Relaxed crystal structures

RbTaCl6 (Fm-3m), relaxed in r2SCAN+rVV10:
{"group": "Fm-3m", "cell": {"a": 11.186}, "sites": [["Rb", "4b", 0.5, 0.5, 0.5], ["Ta", "4a", 0, 0, 0], ["Cl", "24e", 0.2104, 0, 0]]}

Rb3BiCl6 (Fm-3m), relaxed in r2SCAN+rVV10:
{"group": "Fm-3m", "cell": {"a": 11.413}, "sites": [["Rb", "8c", 0.25, 0.25, 0.25], ["Rb", "4b", 0.5, 0.5, 0.5], ["Bi", "4a", 0, 0, 0], ["Cl", "24e", 0.2352, 0, 0]]}

Rb3ZnCl5 (Fm-3m), relaxed in r2SCAN+rVV10:
{"group": "Fm-3m", "cell": {"a": 13.759}, "sites": [["Rb", "24e", 0.2408, 0, 0], ["Zn", "8c", 0.25, 0.25, 0.25], ["Cl", "32f", 0.1555, 0.1555, 0.1555], ["Cl", "4a", 0, 0, 0], ["Cl", "4b", 0.5, 0.5, 0.5]]}

Rb3HgCl5 (Fm-3m), relaxed in r2SCAN+rVV10:
{"group": "Fm-3m", "cell": {"a": 14.183}, "sites": [["Rb", "24e", 0.2371, 0, 0], ["Hg", "8c", 0.25, 0.25, 0.25], ["Cl", "32f", 0.1486, 0.1486, 0.1486], ["Cl", "4a", 0, 0, 0], ["Cl", "4b", 0.5, 0.5, 0.5]]}

Rb3BeCl5 (Fm-3m), relaxed in r2SCAN+rVV10:
{"group": "Fm-3m", "cell": {"a": 13.357}, "sites": [["Rb", "24e", 0.2444, 0, 0], ["Be", "8c", 0.25, 0.25, 0.25], ["Cl", "32f", 0.1624, 0.1624, 0.1624], ["Cl", "4a", 0, 0, 0], ["Cl", "4b", 0.5, 0.5, 0.5]]}

Cs2RbBiCl6 (Fm-3m), relaxed in r2SCAN+rVV10:
{"group": "Fm-3m", "cell": {"a": 11.442}, "sites": [["Cs", "8c", 0.25, 0.25, 0.25], ["Rb", "4b", 0.5, 0.5, 0.5], ["Bi", "4a", 0, 0, 0], ["Cl", "24e", 0.2349, 0, 0]]}
